Relaxed structures from a DFT study of Ti on Hf's site in HfZrO4 (P21)

They can include metastable forms and reference structures, such as a clean host or a free molecule. Learned potentials proposed many of the starting structures, and made any amorphous part.

A periodic cell (Hf15O64TiZr16, charge +2), relaxed in DD-RSH-CAM:
96
Lattice="-0.0046 0 10.5321 10.0993 0 5.2652 -0.0023 10.1551 5.266" pbc="T T T"
O 2.322 0.795 1.662
Zr 1.15 2.608 2.48
O 2.825 3.319 3.375
O 0.162 1.275 3.798
O 5.259 1.253 3.836
O 0.147 6.357 3.801
O 0.174 3.816 4.052
O 2.8 0.786 4.415
O 7.928 0.743 4.537
Hf 3.863 2.532 5.08
Hf 1.183 5.072 5.43
O 2.236 3.321 6.017
O 7.257 3.265 5.997
O 2.108 8.435 5.966
O 4.886 1.233 6.399
O 9.96 1.196 6.441
O 4.875 6.329 6.42
O 4.888 3.776 6.706
O 7.246 5.822 7.141
O 2.216 5.854 7.148
O 7.213 0.728 7.183
O 2.24 0.773 7.217
Zr 1.182 2.534 7.748
Zr 6.224 2.515 7.737
Zr 1.205 7.604 7.732
Zr 6.254 7.579 7.698
Zr 3.861 5.049 8.037
Zr 8.901 5.074 8.034
Zr 8.888 0.009 8.087
Zr 3.988 10.109 8.097
O 7.895 3.284 8.614
O 7.914 8.347 8.601
O 2.862 8.384 8.601
O 2.834 3.246 8.704
O 0.207 1.217 9.111
O 4.953 1.246 9.103
O 0.16 6.344 9.081
O 5.206 6.331 9.058
O 0.176 3.798 9.342
O 5.238 3.802 9.343
O 5.234 8.877 9.311
O 0.17 8.898 9.358
O 7.83 0.801 9.778
O 2.831 5.844 9.771
O 7.883 5.817 9.772
Hf 3.873 7.569 10.332
Hf 8.914 2.539 10.358
Hf 8.873 7.548 10.351
Hf 3.904 2.64 10.456
Hf 1.181 5.082 10.68
Hf 6.242 5.066 10.687
Hf 1.191 10.14 10.7
Hf 6.279 10.136 10.674
O 2.494 0.861 10.775
O 7.265 8.355 11.247
O 7.267 3.3 11.262
O 2.244 3.417 11.344
O 2.28 8.436 11.271
O 4.908 1.275 11.736
O 9.944 1.263 11.704
O 4.89 6.329 11.695
O 9.936 6.351 11.711
O 4.933 8.839 11.92
O 4.893 3.805 11.958
O 9.939 3.808 11.952
O 9.917 8.902 11.967
O 7.255 0.742 12.433
O 7.263 5.817 12.418
O 2.218 5.903 12.405
Zr 6.27 2.53 13.002
Zr 1.209 7.598 13.002
Zr 6.269 7.567 13.011
Zr 3.933 10.053 13.153
Zr 3.845 5.083 13.314
Zr 8.925 5.061 13.321
O 7.923 3.269 13.9
O 7.918 8.367 13.882
O 2.816 8.471 13.928
O 5.179 6.342 14.34
O 5.202 3.798 14.595
O 5.218 8.876 14.576
O 0.126 8.9 14.687
O 7.868 5.844 15.045
O 2.795 5.893 15.032
Hf 8.935 2.508 15.625
Hf 3.826 7.624 15.623
Hf 8.916 7.591 15.621
Hf 6.226 5.046 15.946
Ti 0.866 9.947 16.011
Hf 6.215 10.128 15.957
O 7.265 8.389 16.508
O 9.929 6.335 16.968
O 9.92 3.783 17.222
O 4.87 8.866 17.199
O 9.98 8.875 17.263
Zr 8.911 10.149 18.575

A periodic cell (Hf15O64TiZr16, charge -1, net moment 1 μB), relaxed in DD-RSH-CAM:
96
Lattice="-0.0046 0 10.5321 10.0993 0 5.2652 -0.0023 10.1551 5.266" pbc="T T T"
O 2.186 0.745 1.906
Zr 1.179 2.506 2.439
O 2.843 3.279 3.352
O 0.16 1.274 3.829
O 5.196 1.262 3.812
O 0.164 6.356 3.833
O 0.154 3.815 4.085
O 2.835 0.755 4.535
O 7.865 0.766 4.535
O 2.842 5.82 4.547
Hf 3.856 2.522 5.09
Hf 1.182 5.061 5.437
O 2.205 3.295 5.983
O 7.259 3.289 5.991
O 2.231 8.348 6.014
O 4.871 1.268 6.445
O 4.884 6.339 6.449
O 9.911 1.264 6.471
O 4.888 3.804 6.712
O 2.182 0.744 7.161
O 7.228 0.74 7.175
O 2.193 5.811 7.179
O 7.245 5.821 7.174
Zr 1.174 2.527 7.744
Zr 6.231 2.523 7.733
Zr 1.195 7.62 7.712
Zr 6.243 7.606 7.74
Zr 8.932 0.008 8.026
Zr 3.843 10.142 8.043
Zr 3.86 5.066 8.068
Zr 8.912 5.077 8.071
O 2.844 3.286 8.618
O 7.891 3.294 8.624
O 2.852 8.363 8.637
O 7.905 8.366 8.628
O 0.101 1.321 9.049
O 5.195 1.26 9.088
O 5.208 6.341 9.09
O 0.157 6.358 9.096
O 0.165 8.896 9.329
O 0.164 3.824 9.354
O 5.201 3.795 9.358
O 5.214 8.878 9.351
O 2.79 0.746 9.788
O 7.882 0.764 9.791
O 2.835 5.839 9.811
O 7.889 5.846 9.808
Hf 3.833 2.491 10.354
Hf 8.913 2.524 10.356
Hf 3.861 7.606 10.37
Hf 8.952 7.644 10.359
Hf 1.173 5.081 10.709
Hf 6.234 5.061 10.696
Hf 1.173 10.15 10.689
Hf 6.218 10.14 10.702
O 2.215 3.322 11.257
O 7.261 3.297 11.256
O 2.202 8.381 11.259
O 7.266 8.381 11.257
O 4.873 1.257 11.705
O 9.928 1.271 11.699
O 4.881 6.339 11.711
O 9.928 6.346 11.715
O 4.893 3.799 11.982
O 9.933 3.808 11.977
O 4.881 8.88 11.977
O 9.945 8.88 11.957
O 7.247 0.752 12.431
O 2.191 5.838 12.445
O 7.243 5.823 12.44
Zr 6.236 2.524 13.004
Zr 1.17 7.633 13.013
Zr 6.232 7.61 13.001
Zr 8.928 0 13.34
Zr 3.848 5.06 13.324
Zr 8.911 5.076 13.336
Zr 3.824 10.145 13.356
O 7.885 3.304 13.897
O 2.863 8.336 13.883
O 7.9 8.365 13.883
O 5.207 6.334 14.349
O 5.206 3.799 14.621
O 0.185 8.914 14.593
O 5.212 8.877 14.621
O 7.882 5.846 15.075
Hf 8.935 2.506 15.639
Hf 3.853 7.598 15.637
Hf 8.917 7.616 15.619
Hf 6.23 5.056 15.966
Ti 1.216 10.098 16.02
Hf 6.233 10.141 15.963
O 7.258 8.373 16.522
O 9.919 6.358 16.99
O 9.937 3.816 17.236
O 4.897 8.88 17.247
O 9.928 8.895 17.22

A periodic cell (Hf15O64TiZr16, charge -2, net moment 2 μB), relaxed in DD-RSH-CAM:
96
Lattice="-0.0046 0 10.5321 10.0993 0 5.2652 -0.0023 10.1551 5.266" pbc="T T T"
O 2.269 0.84 1.932
Zr 1.198 2.507 2.433
Zr 3.853 0.003 2.776
O 2.847 3.304 3.375
O 0.194 1.27 3.846
O 5.206 1.269 3.818
O 0.169 6.333 3.831
O 0.151 3.81 4.092
O 7.864 0.757 4.544
O 2.855 0.752 4.559
O 2.848 5.814 4.555
Hf 3.863 2.523 5.096
Hf 1.186 5.047 5.439
O 2.208 3.282 5.987
O 7.267 3.29 5.989
O 2.234 8.271 6.042
O 4.874 1.275 6.452
O 4.881 6.339 6.451
O 9.841 1.304 6.553
O 4.891 3.807 6.714
O 2.173 0.737 7.166
O 7.217 0.718 7.18
O 2.183 5.785 7.193
O 7.239 5.816 7.182
Zr 6.241 2.521 7.729
Zr 1.185 7.621 7.696
Zr 6.229 7.615 7.739
Zr 1.176 2.52 7.756
Zr 8.947 0.006 8.021
Zr 3.835 0.006 8.102
Zr 3.856 5.067 8.072
Zr 8.915 5.071 8.071
O 2.849 3.297 8.617
O 7.905 3.279 8.618
O 2.842 8.381 8.638
O 7.874 8.365 8.629
O 0.07 1.332 9.037
O 5.263 1.265 9.091
O 5.207 6.344 9.092
O 0.151 6.356 9.097
O 0.169 8.901 9.308
O 5.212 8.879 9.348
O 0.174 3.826 9.363
O 5.211 3.802 9.357
O 2.901 0.795 9.744
O 7.91 0.751 9.798
O 2.838 5.85 9.813
O 7.886 5.826 9.806
Hf 3.838 2.486 10.354
Hf 8.926 2.518 10.361
Hf 3.857 7.62 10.368
Hf 8.944 7.632 10.356
Hf 1.177 5.094 10.713
Hf 6.232 5.061 10.706
Hf 6.215 10.132 10.706
Hf 1.177 10.153 10.684
O 7.237 8.356 11.241
O 7.272 3.295 11.252
O 2.237 3.355 11.264
O 2.191 8.376 11.255
O 4.91 1.272 11.702
O 9.935 1.269 11.701
O 4.876 6.342 11.707
O 9.929 6.316 11.705
O 4.917 3.811 12.005
O 9.938 3.792 11.986
O 9.855 8.813 11.955
O 4.873 8.877 11.966
O 7.254 0.747 12.427
O 7.245 5.82 12.446
O 2.189 5.846 12.453
Zr 6.247 2.525 13.008
Zr 1.154 7.647 13.01
Zr 6.226 7.616 12.994
Zr 3.848 5.065 13.322
Zr 8.917 5.072 13.334
O 7.891 3.306 13.894
O 2.858 8.341 13.887
O 7.882 8.358 13.889
O 5.213 6.331 14.348
O 0.136 8.852 14.514
O 5.213 3.801 14.63
O 5.213 8.884 14.615
O 7.887 5.838 15.081
Hf 8.942 2.501 15.641
Hf 3.85 7.6 15.632
Hf 8.918 7.624 15.605
Hf 6.231 5.059 15.966
Ti 1.175 10.101 15.993
Hf 6.245 10.144 15.956
O 7.25 8.358 16.516
O 9.914 6.368 16.991
O 9.949 3.832 17.228
O 4.887 8.887 17.236
O 9.91 8.899 17.185
Zr 8.925 10.146 18.604

A periodic cell (Hf15O64TiZr16, charge +1, net moment 1 μB), relaxed in DD-RSH-CAM:
96
Lattice="-0.0046 0 10.5321 10.0993 0 5.2652 -0.0023 10.1551 5.266" pbc="T T T"
O 2.153 0.665 1.825
Zr 1.183 2.505 2.462
O 2.844 3.271 3.35
O 0.131 1.256 3.797
O 5.196 1.264 3.822
O 0.169 6.381 3.842
O 0.171 3.809 4.084
O 2.808 0.767 4.502
O 7.876 0.771 4.535
O 2.844 5.852 4.54
Hf 3.862 2.523 5.1
Hf 1.19 5.069 5.443
O 2.217 8.474 5.929
O 2.217 3.313 6.002
O 7.257 3.282 6.011
O 9.987 1.241 6.369
O 4.874 1.257 6.445
O 4.915 6.324 6.439
O 4.888 3.791 6.721
O 2.198 0.755 7.164
O 7.253 0.754 7.17
O 7.266 5.843 7.177
O 2.201 5.864 7.165
Zr 1.177 2.535 7.741
Zr 6.248 7.605 7.744
Zr 6.226 2.517 7.754
Zr 1.117 7.586 7.812
Zr 3.844 10.153 8.044
Zr 3.848 5.065 8.054
Zr 8.918 5.081 8.083
O 2.834 3.287 8.64
O 7.879 3.311 8.64
O 2.826 8.365 8.553
O 7.944 8.371 8.638
O 5.117 1.249 9.095
O 0.149 1.281 9.097
O 0.135 6.338 9.111
O 5.201 6.336 9.075
O 5.207 8.883 9.322
O 0.156 3.812 9.351
O 5.198 3.792 9.359
O 0.144 8.868 9.389
O 2.663 0.738 9.839
O 7.851 0.772 9.791
O 2.813 5.847 9.797
O 7.897 5.861 9.818
Hf 3.867 7.591 10.347
Hf 3.842 2.527 10.374
Hf 8.905 2.527 10.353
Hf 8.957 7.645 10.387
Ti 1.142 0.124 10.67
Hf 1.174 5.053 10.714
Hf 6.242 5.058 10.684
Hf 1.172 10.14 10.706
Hf 6.223 10.151 10.691
O 2.204 3.303 11.274
O 7.258 3.294 11.268
O 2.225 8.385 11.253
O 7.276 8.398 11.263
O 4.854 1.255 11.717
O 9.924 1.267 11.707
O 4.884 6.344 11.695
O 9.939 6.357 11.731
O 4.877 3.795 11.968
O 9.936 3.811 11.974
O 4.882 8.884 11.957
O 9.978 8.89 11.994
O 7.237 0.741 12.441
O 2.2 5.829 12.438
O 7.241 5.822 12.435
Zr 6.227 2.528 13.004
Zr 1.209 7.606 13.017
Zr 6.254 7.612 12.969
Zr 8.911 0.008 13.344
Zr 3.852 5.05 13.314
Zr 8.891 5.054 13.328
Zr 3.831 10.117 13.307
Zr 8.903 10.119 13.313
O 7.883 3.29 13.901
O 2.885 8.332 13.908
O 7.915 8.343 13.896
O 5.219 6.338 14.342
O 5.202 3.804 14.617
O 5.263 8.876 14.579
O 0.269 8.965 14.736
O 7.881 5.827 15.083
Hf 8.91 2.529 15.627
Hf 3.993 7.557 15.569
Hf 8.892 7.587 15.667
Hf 6.25 5.025 15.982
Hf 6.22 10.151 15.968
O 7.242 8.387 16.539
O 9.937 6.339 16.998
O 4.83 8.855 17.195
O 9.925 3.783 17.252
O 9.954 8.881 17.288

A periodic cell (Hf15O64TiZr16), relaxed in HSE06:
96
Lattice="-0.0046 0 10.5321 10.0993 0 5.2652 -0.0023 10.1551 5.266" pbc="T T T"
O 2.167 0.668 1.911
Zr 1.182 2.512 2.428
O 2.863 3.251 3.325
O 0.141 1.275 3.783
O 5.217 1.27 3.832
O 0.184 6.391 3.864
O 0.18 3.823 4.053
O 2.842 0.748 4.541
O 7.876 0.742 4.545
O 2.852 5.821 4.561
Hf 3.861 2.536 5.088
Hf 6.224 0.003 5.433
Hf 1.168 5.076 5.436
O 2.192 3.294 5.963
O 7.233 3.264 5.973
O 2.197 8.417 5.978
O 10.017 1.206 6.352
O 4.859 1.266 6.456
O 4.877 6.342 6.47
O 4.868 3.804 6.691
O 2.172 0.727 7.191
O 7.24 0.749 7.176
O 2.183 5.822 7.182
O 7.233 5.806 7.186
Zr 1.162 2.548 7.724
Zr 6.222 2.536 7.73
Zr 6.254 7.612 7.748
Zr 1.174 7.617 7.756
Zr 3.862 5.073 8.063
Zr 8.922 5.091 8.077
Zr 3.873 10.145 8.062
O 2.861 3.252 8.617
O 7.898 3.291 8.607
O 2.872 8.337 8.617
O 7.952 8.34 8.628
O 0.048 1.367 8.974
O 5.132 1.257 9.105
O 5.224 6.34 9.11
O 0.173 6.364 9.127
O 0.177 3.841 9.332
O 5.223 3.804 9.337
O 0.175 8.896 9.348
O 5.238 8.881 9.336
O 7.866 0.761 9.79
O 2.846 5.816 9.822
O 7.913 5.835 9.825
O 2.682 0.691 9.87
Hf 8.909 2.54 10.336
Hf 3.859 2.55 10.369
Hf 3.87 7.605 10.365
Hf 8.959 7.663 10.382
Hf 6.223 0 10.702
Hf 1.166 5.08 10.71
Hf 6.241 5.078 10.695
Hf 1.178 10.149 10.693
O 2.195 3.301 11.244
O 7.237 3.281 11.24
O 2.203 8.365 11.253
O 7.259 8.377 11.263
O 4.835 1.259 11.719
O 9.925 1.267 11.655
O 4.866 6.347 11.733
O 9.918 6.353 11.744
O 4.861 3.805 11.944
O 9.907 3.812 11.948
O 4.869 8.887 11.964
O 9.943 8.869 11.983
O 7.221 0.747 12.442
O 2.167 5.817 12.461
O 7.219 5.807 12.455
Zr 6.231 2.55 13.001
Zr 1.188 7.637 13.021
Zr 6.234 7.615 13.005
Zr 8.917 0.02 13.323
Zr 3.853 5.08 13.329
Zr 8.911 5.089 13.335
Zr 3.835 10.131 13.312
Zr 8.915 10.141 13.298
O 7.887 3.307 13.889
O 2.889 8.318 13.879
O 7.916 8.349 13.891
O 5.218 6.348 14.381
O 5.209 3.813 14.594
O 5.229 8.884 14.608
O 0.232 8.99 14.677
O 7.897 5.838 15.093
Hf 8.939 2.507 15.607
Hf 3.885 7.602 15.635
Hf 8.919 7.619 15.642
Hf 6.233 5.056 15.968
Ti 1.285 10.072 16.054
O 7.254 8.38 16.53
O 9.907 6.348 17.017
O 9.902 3.782 17.216
O 4.878 8.874 17.229
O 9.934 8.886 17.242

A periodic cell (Hf15O64TiZr16), relaxed in DD-RSH-CAM:
96
Lattice="-0.0046 0 10.5321 10.0993 0 5.2652 -0.0023 10.1551 5.266" pbc="T T T"
O 2.179 0.688 1.9
Zr 1.19 2.498 2.433
O 2.844 3.269 3.338
O 0.12 1.272 3.763
O 5.196 1.261 3.81
O 0.163 6.393 3.838
O 0.159 3.825 4.076
O 2.819 0.763 4.521
O 7.858 0.767 4.527
O 2.83 5.837 4.541
Hf 3.856 2.524 5.09
Hf 1.174 5.068 5.433
O 2.214 3.317 5.981
O 7.255 3.285 5.991
O 2.21 8.447 5.987
O 10.039 1.191 6.326
O 4.879 1.262 6.433
O 4.893 6.334 6.451
O 4.888 3.8 6.715
O 2.194 0.747 7.173
O 7.263 0.766 7.162
O 7.253 5.827 7.176
O 2.21 5.855 7.162
Zr 1.162 2.539 7.729
Zr 6.226 2.525 7.733
Zr 1.179 7.609 7.759
Zr 6.262 7.6 7.754
Zr 3.857 5.062 8.057
Zr 8.915 5.081 8.073
Zr 3.863 10.131 8.053
O 2.841 3.268 8.627
O 7.876 3.312 8.625
O 2.856 8.354 8.626
O 7.943 8.366 8.641
O 0.038 1.37 8.96
O 5.107 1.254 9.077
O 5.207 6.332 9.087
O 0.153 6.36 9.102
O 0.161 3.841 9.349
O 5.207 3.794 9.355
O 0.159 8.887 9.365
O 5.227 8.87 9.354
O 7.842 0.778 9.779
O 2.828 5.831 9.805
O 7.894 5.858 9.811
O 2.659 0.696 9.866
Hf 8.901 2.531 10.339
Hf 3.848 2.528 10.368
Hf 3.866 7.593 10.366
Hf 8.957 7.662 10.385
Hf 1.173 5.068 10.705
Hf 6.245 5.066 10.689
Hf 1.182 10.138 10.692
Hf 6.229 10.147 10.696
O 2.21 3.308 11.257
O 7.258 3.3 11.257
O 2.224 8.384 11.265
O 7.278 8.396 11.28
O 9.936 1.265 11.648
O 4.85 1.247 11.702
O 4.88 6.339 11.711
O 9.934 6.351 11.725
O 4.876 3.793 11.967
O 9.927 3.815 11.969
O 4.887 8.883 11.986
O 9.952 8.862 12.005
O 7.238 0.76 12.43
O 2.188 5.832 12.443
O 7.233 5.823 12.445
Zr 6.234 2.533 13.006
Zr 1.198 7.618 13.023
Zr 6.237 7.601 13.012
Zr 8.916 0.016 13.324
Zr 3.851 5.064 13.322
Zr 8.904 5.077 13.33
Zr 3.827 10.112 13.31
Zr 8.905 10.126 13.299
O 7.878 3.313 13.896
O 2.886 8.318 13.878
O 7.896 8.366 13.906
O 5.198 6.34 14.356
O 5.199 3.804 14.615
O 5.213 8.876 14.631
O 0.23 9 14.708
O 7.878 5.851 15.077
Hf 8.934 2.505 15.612
Hf 3.871 7.593 15.642
Hf 8.912 7.603 15.647
Hf 6.236 5.049 15.967
Hf 6.226 10.137 15.971
Ti 1.284 10.07 16.057
O 7.269 8.386 16.544
O 9.922 6.335 16.997
O 9.921 3.769 17.238
O 4.895 8.863 17.254
O 9.956 8.882 17.268
